Relaxed structures from a DFT study of interstitial H near the interface of Si4O5N2 on Si(001)

They can include metastable forms and reference structures, such as a clean host or a free molecule. Learned potentials proposed many of the starting structures, and made any amorphous part.

A periodic cell (H7N22O54Si154, net moment 1 μB), relaxed in r2SCAN:
237
Lattice="11.5491 0 0 0 11.5491 0 -0.5436 -0.5228 28.8671" pbc="T T T"
O 10.888 7.318 0.161
O 0.535 11.442 0.165
O 3.381 11.321 0.336
Si 10.453 11.469 0.415
Si 2.201 3.563 0.648
Si 9.297 3.851 0.571
O 5.137 6.023 0.589
Si 5.02 11.239 0.643
Si 4.568 7.538 0.655
Si 5.203 3.282 0.82
Si 9.432 7.461 0.992
Si 2.262 7.596 1.006
H 8.307 10.405 1.028
Si 1.915 11.377 1.091
Si 9.592 1.785 1.801
O 5.547 8.056 1.85
Si 9.367 9.639 1.861
Si 5.462 5.234 2.034
Si 1.785 5.532 2.015
Si 5.517 1.459 2.134
Si 1.866 1.835 2.234
Si 9.364 5.532 2.229
Si 1.778 9.444 2.345
Si 5.54 9.64 2.323
Si 7.609 1.692 3.261
Si 11.372 1.873 3.404
Si 7.378 5.585 3.427
Si 11.392 5.575 3.418
Si 3.638 5.557 3.502
Si 11.28 9.51 3.458
Si 7.571 9.569 3.508
Si 3.722 1.723 3.63
Si 3.651 9.564 3.724
Si 7.502 3.625 4.735
Si 7.573 -0.083 4.839
Si 11.348 -0.085 4.775
Si 7.464 7.55 4.777
Si 11.315 7.534 4.773
Si 3.7 3.684 4.915
Si 11.378 3.718 4.852
Si 3.671 7.513 4.867
Si 3.634 11.441 5.045
Si 1.657 -0.113 6.245
Si 9.472 -0.107 6.201
Si 1.742 3.685 6.232
Si 5.642 3.663 6.217
Si 9.417 3.696 6.164
Si 1.701 7.547 6.166
Si 5.595 7.535 6.214
Si 9.401 7.521 6.152
Si 5.644 11.421 6.231
Si 9.421 5.619 7.549
Si 1.697 9.477 7.53
Si 9.438 9.475 7.515
Si 1.713 1.782 7.608
Si 5.612 1.762 7.6
Si 9.45 1.792 7.577
Si 1.728 5.635 7.566
Si 5.627 5.608 7.569
Si 5.605 9.475 7.56
Si 3.666 1.753 8.924
Si 7.528 1.759 8.945
Si 3.676 5.627 8.92
Si 7.526 5.629 8.95
Si 11.351 5.625 8.934
Si 3.635 9.495 8.873
Si 7.53 9.487 8.913
Si 11.351 9.483 8.907
Si 11.36 1.778 8.963
Si -0.179 -0.163 10.315
Si 3.65 -0.169 10.286
Si 7.518 -0.16 10.322
Si -0.178 3.692 10.303
Si 3.668 3.675 10.267
Si 7.514 3.681 10.278
Si -0.177 7.584 10.275
Si 3.652 7.594 10.255
Si 7.527 7.581 10.283
Si 9.431 3.643 11.621
Si 1.763 3.654 11.648
Si 5.588 3.687 11.629
Si 9.459 7.605 11.631
Si 5.577 7.66 11.609
Si 1.758 -0.172 11.692
Si 5.558 -0.16 11.663
Si 9.451 -0.156 11.685
Si 1.743 7.558 11.659
Si 9.477 5.613 12.846
Si 5.532 5.696 12.85
Si 5.557 1.759 13.018
Si 1.752 5.586 12.969
Si 1.741 1.752 13.068
Si 9.439 1.76 13.06
Si 1.801 9.461 13.084
Si 5.611 9.523 13.112
Si 9.446 9.493 13.077
Si 7.511 5.775 14.045
Si -0.218 5.437 14.255
Si 3.691 5.674 14.314
Si -0.188 1.707 14.448
Si 7.476 1.725 14.384
Si 3.671 1.811 14.443
Si -0.155 9.418 14.401
Si 3.711 9.459 14.532
Si 7.553 9.624 14.517
Si 7.327 3.859 15.29
Si -0.127 7.363 15.531
Si 7.527 7.549 15.594
Si -0.183 -0.241 15.814
Si 3.736 -0.102 15.824
Si -0.265 3.612 15.842
Si 3.611 3.808 15.752
Si 3.732 7.474 15.879
Si 7.621 -0.015 16.06
Si 9.067 3.859 16.752
Si 5.622 4.444 16.806
Si 9.486 7.085 16.778
Si 1.682 6.881 16.935
Si 1.748 0.17 17.033
H 1.729 1.668 17.046
Si 5.779 6.797 16.953
Si 1.703 4.371 17.072
Si 5.583 -0.044 17.318
N 9.287 5.429 17.414
Si 9.683 -0.043 17.48
O 8.305 2.759 17.784
O 1.367 7.848 18.235
O 5.365 10.106 18.216
N 5.655 1.34 18.439
O 6.042 3.951 18.353
N 9.777 7.633 18.418
O 10.249 1.116 18.53
O 6.284 6.972 18.511
O 9.473 10.234 18.468
Si 6.904 2.597 18.614
O 1.989 3.706 18.555
Si 9.705 6.004 18.948
Si 1.849 -0.059 19.369
Si 9.389 8.934 19.428
O 11.137 5.438 19.457
N 3.565 -0.108 19.624
O 3.416 8.662 19.568
Si 4.43 9.934 19.559
Si 1.806 8.372 19.695
Si 4.546 1.315 19.803
Si 7.139 7.055 19.889
Si 10.873 1.322 20.034
N 1.051 1.483 19.956
Si 1.93 3.034 20.035
N 7.801 8.659 20.017
O 7.409 2.317 20.117
N 8.488 5.918 20.124
N 1.188 9.988 20.066
N 3.491 2.521 20.58
O 1.358 7.096 20.683
O 7.563 -0.306 20.807
Si 0.448 5.695 20.818
O 10.371 9.027 20.771
O 5.415 9.699 20.82
O 10.605 -0.004 20.913
O 10.151 2.508 20.881
H 6.145 6.826 20.938
O 1.33 4.289 20.977
Si 7.02 9.74 21.072
Si 7.058 1.18 21.242
Si -0.103 10.196 21.19
N 5.377 1.153 21.355
Si 9.016 5.642 21.73
N 10.752 5.861 22.028
H 2.907 0.523 22.098
Si 3.889 1.61 22.084
O 8.624 4.153 22.224
Si 9.266 2.674 22.255
O 8.018 1.644 22.458
O 8.101 6.692 22.556
O 7.325 9.272 22.607
O 0.536 10.383 22.681
Si 7.235 7.816 23.317
O 5.645 7.432 23.365
O 10.211 2.463 23.541
O 3.963 2.045 23.656
Si 10.967 6.155 23.716
H 1.249 4.704 23.755
O 10.82 7.742 24.061
Si 1.017 10.899 24.17
H 7.077 4.381 24.32
N 0.865 5.455 24.313
O 3.233 8.101 24.338
O 2.532 -0.072 24.373
O 9.65 5.534 24.454
O 0.08 0.577 24.64
Si 4.712 7.517 24.685
Si 3.594 1.037 24.923
Si 10.499 1.688 24.927
N 7.843 7.748 24.917
N 0.886 9.492 25.132
N 7.108 4.951 25.154
Si 8.386 6.082 25.311
Si 10.914 8.757 25.329
O 4.927 0.271 25.434
O 4.597 6.026 25.359
O 9.798 9.921 25.381
O 9.204 0.932 25.54
Si 2.206 8.512 25.548
N 5.387 8.619 25.822
O 10.982 2.801 25.983
Si 1.35 5.556 25.97
Si 7.07 8.831 26.032
N 7.293 10.554 26.023
O 3.03 1.951 26.134
Si 5.729 5.14 26.149
O 1.811 7.085 26.215
Si 8.922 11.028 26.196
O 2.477 4.474 26.4
Si 5.955 -0.08 26.659
O 10.866 7.924 26.711
O 2.973 9.386 26.66
N 5.099 3.667 26.783
N 8.866 6.144 26.938
Si 3.404 3.287 27.012
N 0.005 5.27 27.015
Si 4.469 9.105 27.177
O 6.51 1.302 27.302
Si -0.396 3.629 27.353
O 6.281 6.029 27.401
Si 10.449 6.522 27.426
O 7.463 8.371 27.543
O 9.312 -0.499 27.776
Si 6.086 2.756 27.921
Si 7.615 6.782 27.935
N 5.137 10.531 27.886
O 0.727 2.837 28.194
O 4.385 7.896 28.23
O 9.9 3.616 28.342
O 7.439 3.453 28.469
H 1.205 7.297 28.513
N 3.195 2.985 28.727

A periodic cell (H7N22O54Si154, net moment 1 μB), relaxed in r2SCAN:
237
Lattice="11.5491 0 0 0 11.5491 0 -0.5436 -0.5228 28.8671" pbc="T T T"
O 10.908 7.294 0.156
O 0.527 11.243 0.179
O 3.373 11.306 0.337
Si 10.447 11.358 0.414
Si 9.26 3.825 0.539
Si 2.189 3.543 0.646
O 5.162 6.023 0.593
Si 5.012 11.253 0.641
Si 4.583 7.534 0.658
Si 5.2 3.276 0.822
H 8.301 0.83 0.966
Si 9.467 7.437 1.003
Si 2.281 7.572 1.015
Si 1.909 11.311 1.099
Si 9.363 1.703 1.685
O 5.561 8.065 1.85
Si 5.476 5.229 2.037
Si 1.791 5.509 2.018
Si 9.586 9.578 1.953
Si 5.477 1.47 2.163
Si 1.792 1.795 2.203
Si 9.373 5.49 2.22
Si 5.568 9.657 2.295
Si 1.846 9.405 2.387
Si 7.526 1.803 3.361
Si 11.293 1.79 3.374
Si 11.395 5.533 3.418
Si 7.389 5.616 3.424
Si 7.645 9.675 3.389
Si 3.646 5.552 3.502
Si 11.358 9.432 3.511
Si 3.653 1.719 3.62
Si 3.713 9.56 3.745
Si 7.506 7.624 4.705
Si 7.571 -0.048 4.831
Si 7.46 3.701 4.803
Si 11.338 3.66 4.828
Si 11.355 7.474 4.808
Si 11.349 11.42 4.786
Si 3.67 3.678 4.913
Si 3.7 7.504 4.875
Si 3.631 11.446 5.05
Si 9.409 7.53 6.139
Si 9.466 -0.11 6.202
Si 1.711 3.665 6.221
Si 5.598 3.687 6.247
Si 9.403 3.704 6.179
Si 1.732 7.524 6.184
Si 5.64 7.557 6.186
Si 5.644 11.428 6.229
Si 1.657 11.425 6.254
Si 1.697 9.465 7.536
Si 9.435 9.475 7.516
Si 1.71 1.773 7.612
Si 5.612 1.768 7.603
Si 9.446 1.79 7.578
Si 1.726 5.616 7.571
Si 5.625 5.638 7.571
Si 9.417 5.631 7.55
Si 5.604 9.481 7.556
Si 3.665 1.751 8.926
Si 7.526 1.758 8.949
Si 3.674 5.634 8.923
Si 11.347 5.633 8.935
Si 3.635 9.492 8.875
Si 7.526 9.486 8.913
Si 11.348 9.483 8.909
Si 11.356 1.778 8.965
Si 7.523 5.627 8.953
Si -0.183 -0.163 10.317
Si 3.647 -0.171 10.287
Si 7.514 -0.163 10.324
Si -0.182 3.695 10.3
Si 3.674 3.676 10.265
Si 7.514 3.68 10.282
Si -0.182 7.587 10.281
Si 3.641 7.596 10.261
Si 7.52 7.58 10.284
Si 9.429 3.643 11.623
Si 1.762 3.659 11.643
Si 5.588 3.684 11.633
Si 9.451 7.605 11.634
Si 5.57 7.657 11.611
Si 1.754 -0.172 11.694
Si 5.554 -0.162 11.665
Si 9.446 -0.157 11.687
Si 1.735 7.562 11.666
Si 9.472 5.613 12.848
Si 5.527 5.694 12.853
Si 5.554 1.757 13.021
Si 1.746 5.587 12.97
Si 1.738 1.755 13.066
Si 9.435 1.759 13.061
Si 1.794 9.463 13.089
Si 5.605 9.521 13.114
Si 9.439 9.493 13.08
Si 7.506 5.774 14.048
Si -0.223 5.436 14.256
Si 3.685 5.672 14.316
Si -0.192 1.707 14.447
Si 7.472 1.723 14.387
Si 3.666 1.81 14.443
Si -0.162 9.418 14.406
Si 3.705 9.458 14.535
Si 7.546 9.623 14.519
Si 7.32 3.857 15.292
Si -0.134 7.362 15.534
Si 7.52 7.548 15.597
Si -0.191 -0.24 15.816
Si 3.729 -0.102 15.825
Si -0.272 3.611 15.843
Si 3.604 3.806 15.754
Si 3.725 7.472 15.881
Si 7.614 -0.017 16.064
Si 9.059 3.856 16.755
Si 5.615 4.442 16.808
Si 9.479 7.083 16.782
Si 1.675 6.878 16.936
Si 1.741 0.169 17.034
H 1.723 1.668 17.048
Si 5.771 6.796 16.956
Si 1.695 4.369 17.073
Si 5.574 -0.046 17.321
N 9.278 5.426 17.416
Si 9.674 -0.046 17.482
O 8.296 2.757 17.787
O 1.36 7.843 18.237
O 5.356 10.104 18.219
N 5.646 1.338 18.441
O 6.034 3.95 18.355
N 9.768 7.63 18.422
O 10.238 1.113 18.535
O 6.274 6.97 18.514
O 9.465 10.23 18.469
Si 6.895 2.595 18.616
O 1.979 3.704 18.557
Si 9.694 6.001 18.952
Si 1.839 -0.061 19.37
Si 9.38 8.931 19.43
O 11.127 5.434 19.459
N 3.555 -0.111 19.626
O 3.407 8.66 19.572
Si 4.421 9.931 19.563
Si 1.797 8.368 19.697
Si 4.536 1.312 19.805
Si 7.129 7.054 19.892
Si 10.862 1.319 20.038
N 1.041 1.481 19.958
Si 1.919 3.031 20.036
N 7.792 8.657 20.021
O 7.398 2.315 20.12
N 8.477 5.915 20.127
N 1.177 9.985 20.065
N 3.481 2.519 20.58
O 1.347 7.093 20.685
O 7.553 -0.309 20.809
Si 0.437 5.691 20.82
O 10.362 9.023 20.773
O 5.406 9.696 20.823
O 10.597 -0.007 20.917
O 10.139 2.504 20.885
H 6.136 6.824 20.942
O 1.319 4.286 20.978
Si 7.011 9.738 21.076
Si 7.046 1.177 21.244
Si -0.111 10.192 21.191
N 5.365 1.15 21.357
Si 9.004 5.638 21.734
N 10.74 5.853 22.029
H 2.893 0.523 22.099
Si 3.877 1.608 22.085
O 8.611 4.149 22.229
Si 9.252 2.67 22.258
O 8.003 1.642 22.462
O 8.093 6.691 22.562
O 7.319 9.27 22.611
O 0.533 10.375 22.68
Si 7.229 7.816 23.325
O 5.639 7.435 23.373
O 10.194 2.453 23.544
O 3.951 2.046 23.655
Si 10.959 6.149 23.716
H 1.238 4.695 23.752
O 10.818 7.737 24.053
Si 1.013 10.893 24.168
H 7.063 4.38 24.334
N 0.858 5.45 24.309
O 3.227 8.104 24.344
O 2.526 -0.075 24.374
O 9.642 5.534 24.462
O 0.074 0.57 24.633
Si 4.706 7.522 24.693
Si 3.588 1.035 24.922
Si 10.495 1.679 24.928
N 7.835 7.747 24.926
N 0.88 9.488 25.132
N 7.097 4.954 25.165
Si 8.377 6.082 25.32
Si 10.907 8.752 25.32
O 4.924 0.267 25.423
O 4.589 6.035 25.372
O 9.79 9.914 25.355
O 9.209 0.925 25.565
Si 2.198 8.509 25.553
N 5.381 8.625 25.83
O 10.986 2.799 25.971
Si 1.342 5.549 25.965
Si 7.064 8.832 26.042
N 7.29 10.554 26.024
O 3.029 1.945 26.139
Si 5.721 5.15 26.163
O 1.8 7.08 26.214
Si 8.924 11.011 26.195
O 2.467 4.468 26.396
Si 5.952 -0.074 26.651
O 10.856 7.92 26.703
O 2.962 9.382 26.668
N 5.082 3.679 26.788
N 8.859 6.146 26.947
Si 3.392 3.285 27.015
N -0.005 5.26 27.008
Si 4.461 9.114 27.183
O 6.504 1.317 27.277
Si -0.403 3.619 27.347
O 6.28 6.047 27.408
Si 10.448 6.515 27.418
O 7.461 8.382 27.559
O 9.331 10.977 27.769
Si 6.074 2.763 27.909
Si 7.618 6.793 27.949
N 5.129 10.547 27.883
O 0.731 2.836 28.178
O 4.384 7.905 28.238
O 9.893 3.574 28.336
O 7.419 3.499 28.424
H 1.211 7.309 28.532
N 3.19 2.98 28.733

A periodic cell (H7N22O54Si154, charge -1), relaxed in r2SCAN:
237
Lattice="11.5491 0 0 0 11.5491 0 -0.5436 -0.5228 28.8671" pbc="T T T"
O 0.565 11.441 0.132
O 10.876 7.346 0.165
O 3.393 11.299 0.345
Si 10.47 11.4 0.394
Si 9.288 3.861 0.599
O 5.133 6.018 0.593
Si 2.195 3.554 0.661
Si 4.566 7.535 0.662
Si 5.032 11.225 0.661
Si 5.201 3.276 0.834
Si 9.425 7.529 1.013
Si 2.264 7.598 1.027
H 8.139 10.531 1.049
Si 1.917 11.357 1.085
Si 9.58 1.764 1.769
O 5.559 8.049 1.845
Si 9.313 9.753 1.759
Si 5.467 5.234 2.041
Si 1.782 5.527 2.025
Si 5.522 1.452 2.143
Si 1.857 1.815 2.235
Si 9.363 5.574 2.227
Si 5.565 9.63 2.337
Si 1.76 9.439 2.371
Si 7.622 1.684 3.256
Si 11.352 1.843 3.394
Si 7.385 5.586 3.44
Si 11.388 5.571 3.431
Si 11.216 9.456 3.407
Si 3.64 5.55 3.508
Si 7.608 9.541 3.49
Si 3.717 1.711 3.629
Si 3.659 9.554 3.713
Si 7.505 3.611 4.731
Si 11.349 11.409 4.745
Si 11.378 3.693 4.841
Si 7.471 7.549 4.794
Si 11.335 7.533 4.784
Si 7.573 11.436 4.826
Si 3.702 3.672 4.916
Si 3.678 7.507 4.874
Si 3.637 11.427 5.045
Si 1.741 3.671 6.229
Si 5.647 3.654 6.217
Si 9.421 3.681 6.161
Si 1.708 7.524 6.177
Si 5.601 7.518 6.222
Si 9.415 7.503 6.156
Si 1.649 11.419 6.229
Si 5.651 11.411 6.224
Si 9.478 11.423 6.183
Si 9.429 5.604 7.55
Si 1.703 9.466 7.526
Si 9.443 9.463 7.509
Si 5.615 1.749 7.597
Si 1.717 1.762 7.599
Si 9.456 1.771 7.566
Si 1.739 5.617 7.573
Si 5.626 5.594 7.576
Si 5.607 9.466 7.558
Si 3.668 1.739 8.921
Si 7.534 1.744 8.939
Si 3.681 5.606 8.931
Si 7.531 5.613 8.949
Si 11.358 5.608 8.935
Si 3.638 9.483 8.872
Si 7.535 9.474 8.909
Si 11.355 9.47 8.903
Si 11.364 1.763 8.957
Si -0.175 -0.177 10.312
Si 3.653 -0.181 10.286
Si 7.522 -0.174 10.319
Si -0.172 3.675 10.302
Si 3.673 3.655 10.273
Si 7.52 3.665 10.277
Si -0.173 7.571 10.273
Si 3.654 7.58 10.255
Si 7.531 7.567 10.28
Si 9.436 3.629 11.62
Si 5.595 3.669 11.632
Si 5.58 7.646 11.608
Si 9.463 7.592 11.629
Si 1.761 -0.184 11.692
Si 5.562 -0.172 11.663
Si 9.455 -0.168 11.683
Si 1.767 3.639 11.651
Si 1.746 7.546 11.659
Si 9.481 5.6 12.845
Si 5.536 5.682 12.849
Si 5.562 1.745 13.022
Si 1.754 5.574 12.969
Si 1.743 1.738 13.071
Si 9.443 1.747 13.06
Si 1.803 9.449 13.084
Si 5.614 9.51 13.111
Si 9.449 9.481 13.076
Si 7.515 5.763 14.045
Si -0.215 5.427 14.256
Si 3.694 5.662 14.315
Si 7.48 1.713 14.387
Si 3.674 1.799 14.445
Si -0.152 9.407 14.402
Si -0.186 1.695 14.45
Si 3.714 9.448 14.532
Si 7.555 9.613 14.517
Si 7.33 3.848 15.293
Si -0.125 7.353 15.534
Si 7.53 7.538 15.595
Si -0.182 -0.253 15.817
Si 3.738 -0.113 15.826
Si -0.263 3.602 15.844
Si 3.613 3.796 15.754
Si 3.734 7.463 15.88
Si 7.623 -0.027 16.063
Si 9.069 3.851 16.755
Si 5.624 4.434 16.807
Si 9.488 7.077 16.782
Si 1.684 6.871 16.938
Si 1.749 0.158 17.036
Si 5.782 6.787 16.953
H 1.73 1.657 17.052
Si 1.705 4.361 17.074
Si 5.584 -0.054 17.32
N 9.289 5.421 17.419
Si 9.684 -0.053 17.481
O 8.307 2.752 17.79
O 1.37 7.839 18.24
O 5.365 10.098 18.221
N 5.656 1.33 18.443
O 6.043 3.942 18.357
N 9.779 7.626 18.424
O 10.251 1.109 18.53
O 6.287 6.964 18.512
O 9.476 10.227 18.474
Si 6.905 2.589 18.616
O 1.991 3.697 18.56
Si 9.706 5.997 18.953
Si 1.849 -0.067 19.373
Si 9.39 8.927 19.433
O 11.138 5.431 19.463
N 3.565 -0.116 19.629
O 3.415 8.655 19.575
Si 4.43 9.926 19.563
Si 1.805 8.364 19.7
Si 4.548 1.307 19.809
Si 7.14 7.048 19.892
Si 10.873 1.316 20.035
N 1.052 1.475 19.959
Si 1.931 3.026 20.04
N 7.801 8.652 20.02
O 7.409 2.31 20.12
N 8.488 5.911 20.127
N 1.187 9.98 20.072
N 3.492 2.512 20.585
O 1.357 7.088 20.688
O 7.563 -0.314 20.81
Si 0.446 5.686 20.826
O 10.372 9.022 20.777
O 5.415 9.692 20.823
O 10.602 -0.009 20.911
O 10.152 2.504 20.88
H 6.142 6.819 20.937
O 1.329 4.281 20.98
Si 7.02 9.732 21.078
Si 7.062 1.173 21.247
Si -0.103 10.193 21.198
N 5.38 1.148 21.36
Si 9.013 5.638 21.738
N 10.75 5.851 22.034
H 2.913 0.512 22.101
Si 3.891 1.602 22.092
O 8.619 4.146 22.222
Si 9.272 2.672 22.258
O 8.027 1.638 22.459
O 8.092 6.692 22.549
O 7.323 9.266 22.61
O 0.537 10.393 22.684
Si 7.229 7.811 23.326
O 5.64 7.431 23.367
O 10.225 2.471 23.538
O 3.963 2.042 23.659
Si 10.963 6.15 23.725
H 1.203 4.657 23.79
O 10.827 7.739 24.051
Si 1.016 10.905 24.181
H 7.071 4.376 24.331
N 0.857 5.445 24.323
O 3.228 8.096 24.339
O 2.532 -0.069 24.377
O 9.637 5.537 24.451
O 0.085 0.588 24.645
Si 4.707 7.514 24.693
Si 3.596 1.038 24.935
Si 10.495 1.693 24.931
N 7.839 7.745 24.919
N 0.882 9.492 25.13
N 7.101 4.95 25.161
Si 8.379 6.08 25.326
Si 10.906 8.758 25.321
O 9.791 9.922 25.345
O 4.929 0.273 25.439
O 4.593 6.023 25.362
O 9.187 0.929 25.497
Si 2.201 8.511 25.55
N 5.381 8.619 25.824
O 10.96 2.805 25.995
Si 1.34 5.552 25.984
Si 7.065 8.832 26.037
N 7.291 10.553 26.02
O 3.026 1.957 26.136
Si 5.723 5.138 26.162
O 1.798 7.085 26.21
Si 8.924 11.029 26.182
O 2.472 4.474 26.409
Si 5.956 -0.082 26.671
O 10.852 7.922 26.698
O 2.969 9.385 26.657
N 5.094 3.667 26.793
N 8.86 6.141 26.947
Si 3.4 3.288 27.028
N -0.006 5.272 27.026
Si 4.463 9.105 27.184
O 6.507 1.306 27.303
Si -0.408 3.63 27.372
O 6.278 6.034 27.403
Si 10.439 6.529 27.439
O 7.461 8.368 27.54
O 9.354 -0.481 27.736
Si 6.085 2.756 27.936
N 5.132 10.53 27.886
Si 7.612 6.782 27.955
O 0.73 2.843 28.194
O 4.373 7.889 28.227
O 9.895 3.618 28.362
O 7.436 3.461 28.475
H 1.208 7.281 28.528
N 3.192 2.979 28.737

A periodic cell (H7N22O54Si154, charge +1), relaxed in r2SCAN:
237
Lattice="11.5491 0 0 0 11.5491 0 -0.5436 -0.5228 28.8671" pbc="T T T"
O 10.883 7.313 0.155
O 0.457 11.406 0.211
Si 10.422 0.177 0.294
O 3.334 11.316 0.322
Si 2.187 3.554 0.625
Si 9.288 3.845 0.559
O 5.148 6.01 0.581
Si 4.565 7.519 0.637
Si 4.977 11.243 0.62
Si 5.191 3.277 0.808
Si 9.433 7.335 0.984
Si 2.261 7.562 0.987
H 9.71 10.348 0.996
Si 1.883 11.361 1.106
Si 9.574 1.824 1.834
O 5.533 8.051 1.837
Si 5.456 5.222 2.029
Si 1.783 5.509 2.009
Si 5.484 1.451 2.121
Si 1.852 1.828 2.222
Si 9.453 9.286 2.234
Si 9.364 5.452 2.264
Si 1.798 9.409 2.332
Si 5.495 9.638 2.287
Si 7.564 1.69 3.267
Si 11.379 1.843 3.418
Si 11.406 5.538 3.429
Si 7.363 5.58 3.425
Si 3.636 5.546 3.499
Si 7.5 9.608 3.504
Si 3.703 1.714 3.63
Si 11.376 9.438 3.561
Si 3.648 9.552 3.733
Si 7.493 3.627 4.744
Si 7.467 7.548 4.766
Si 11.351 7.461 4.838
Si 11.352 11.444 4.803
Si 7.567 -0.067 4.858
Si 3.693 3.675 4.915
Si 11.377 3.69 4.869
Si 3.677 7.497 4.87
Si 3.627 11.435 5.046
Si 1.746 3.666 6.244
Si 5.633 3.652 6.222
Si 9.411 3.683 6.171
Si 1.733 7.513 6.206
Si 5.6 7.532 6.215
Si 9.4 7.512 6.16
Si 5.632 11.417 6.24
Si 9.47 11.429 6.214
Si 1.664 11.425 6.265
Si 1.7 9.462 7.545
Si 9.437 9.463 7.527
Si 1.716 1.77 7.625
Si 5.61 1.757 7.61
Si 9.448 1.783 7.586
Si 1.738 5.607 7.592
Si 5.633 5.601 7.57
Si 9.415 5.608 7.557
Si 5.604 9.469 7.566
Si 3.668 1.745 8.938
Si 3.687 5.615 8.934
Si 11.35 5.617 8.941
Si 3.638 9.487 8.884
Si 7.528 9.479 8.921
Si 11.352 9.475 8.916
Si 7.526 1.75 8.953
Si 11.358 1.771 8.972
Si 7.524 5.618 8.959
Si -0.18 -0.17 10.323
Si 3.652 -0.177 10.296
Si 7.518 -0.168 10.329
Si -0.18 3.685 10.31
Si 3.675 3.665 10.28
Si 7.515 3.672 10.287
Si -0.178 7.576 10.282
Si 3.655 7.585 10.262
Si 7.526 7.572 10.289
Si 9.431 3.638 11.629
Si 5.592 3.679 11.641
Si 9.458 7.599 11.636
Si 5.578 7.655 11.617
Si 1.758 -0.176 11.698
Si 5.559 -0.165 11.671
Si 9.451 -0.161 11.691
Si 1.764 3.651 11.652
Si 1.744 7.552 11.664
Si 9.477 5.609 12.851
Si 5.532 5.692 12.856
Si 5.559 1.754 13.027
Si 1.752 5.582 12.973
Si 1.743 1.749 13.073
Si 9.44 1.755 13.066
Si 1.803 9.456 13.086
Si 5.612 9.519 13.118
Si 9.445 9.489 13.081
Si 7.512 5.774 14.049
Si -0.217 5.434 14.258
Si 3.691 5.672 14.318
Si 7.477 1.724 14.389
Si 3.672 1.809 14.448
Si -0.153 9.414 14.4
Si -0.186 1.705 14.452
Si 3.712 9.458 14.535
Si 7.553 9.624 14.52
Si 7.327 3.859 15.293
Si -0.126 7.363 15.532
Si 7.524 7.55 15.595
Si -0.178 -0.246 15.811
Si 3.739 -0.103 15.827
Si -0.264 3.611 15.846
Si 3.611 3.807 15.755
Si 3.73 7.474 15.88
Si 7.622 -0.015 16.061
Si 9.068 3.862 16.754
Si 5.623 4.446 16.808
Si 9.484 7.09 16.776
Si 1.681 6.884 16.938
Si 1.75 0.171 17.032
H 1.729 1.67 17.038
Si 5.775 6.8 16.953
Si 1.704 4.376 17.073
Si 5.586 -0.042 17.323
N 9.286 5.434 17.412
Si 9.685 -0.043 17.469
O 8.308 2.761 17.785
O 1.368 7.854 18.236
O 5.368 10.11 18.221
N 5.66 1.344 18.44
O 6.044 3.956 18.354
N 9.773 7.642 18.414
O 10.262 1.12 18.508
O 6.275 6.98 18.512
O 9.466 10.242 18.465
Si 6.907 2.603 18.614
O 1.991 3.715 18.555
Si 9.703 6.013 18.945
Si 1.853 -0.051 19.369
Si 9.383 8.942 19.423
O 11.136 5.447 19.454
N 3.568 -0.1 19.627
O 3.415 8.671 19.572
Si 4.431 9.94 19.564
Si 1.806 8.38 19.695
Si 4.551 1.322 19.803
Si 7.133 7.066 19.886
Si 10.878 1.334 20.013
N 1.056 1.492 19.95
Si 1.933 3.042 20.034
N 7.797 8.667 20.018
O 7.411 2.327 20.118
N 8.484 5.931 20.12
N 1.187 9.997 20.067
N 3.494 2.53 20.579
O 1.356 7.105 20.684
O 7.565 -0.299 20.812
O 10.15 2.53 20.841
Si 0.449 5.702 20.812
O 10.365 9.04 20.767
O 5.413 9.706 20.827
O 10.603 0.015 20.902
H 6.146 6.834 20.942
O 1.33 4.299 20.976
Si 7.019 9.749 21.073
Si 7.064 1.189 21.244
Si -0.111 10.211 21.18
N 5.382 1.165 21.36
Si 9.014 5.653 21.721
N 10.749 5.868 22.023
H 2.91 0.533 22.099
Si 3.891 1.621 22.08
Si 9.277 2.692 22.22
O 8.622 4.164 22.214
O 8.041 1.654 22.45
O 8.106 6.696 22.568
O 7.327 9.28 22.611
O 0.517 10.396 22.679
Si 7.235 7.824 23.315
O 5.646 7.437 23.367
O 10.259 2.497 23.486
O 3.957 2.059 23.654
H 1.293 4.754 23.718
Si 10.964 6.156 23.707
O 10.81 7.742 24.061
Si 1.005 10.91 24.161
H 7.071 4.385 24.317
N 0.862 5.456 24.306
O 3.228 8.105 24.337
O 2.519 -0.064 24.368
O 9.655 5.534 24.464
O 0.071 0.586 24.65
Si 4.707 7.519 24.679
Si 3.581 1.047 24.91
Si 10.488 1.709 24.869
N 7.84 7.752 24.923
N 0.875 9.502 25.128
N 7.105 4.953 25.153
Si 8.383 6.084 25.302
Si 10.905 8.763 25.318
O 4.911 0.275 25.428
O 9.146 0.953 25.387
O 4.59 6.03 25.359
O 9.787 9.931 25.369
Si 2.194 8.518 25.539
N 5.384 8.616 25.825
O 10.92 2.791 25.981
Si 1.346 5.561 25.956
Si 7.066 8.83 26.036
N 7.276 10.556 26.017
O 3.021 1.956 26.128
Si 5.724 5.145 26.142
Si 8.891 11.074 26.09
O 1.796 7.093 26.211
O 2.472 4.484 26.401
Si 5.933 -0.077 26.649
O 10.849 7.94 26.711
O 2.96 9.387 26.658
N 5.093 3.673 26.779
N 8.859 6.148 26.936
Si 3.397 3.291 26.999
N -0.005 5.271 27
Si 4.455 9.101 27.168
O 6.5 1.298 27.299
Si -0.411 3.632 27.334
O 6.276 6.036 27.4
Si 10.445 6.528 27.41
O 7.463 8.384 27.562
O 9.313 -0.315 27.673
Si 6.074 2.755 27.909
Si 7.609 6.788 27.924
N 5.118 10.532 27.881
O 0.713 2.828 28.169
O 4.374 7.893 28.224
O 9.904 3.625 28.355
O 7.433 3.446 28.463
H 1.192 7.282 28.502
N 3.185 2.982 28.717
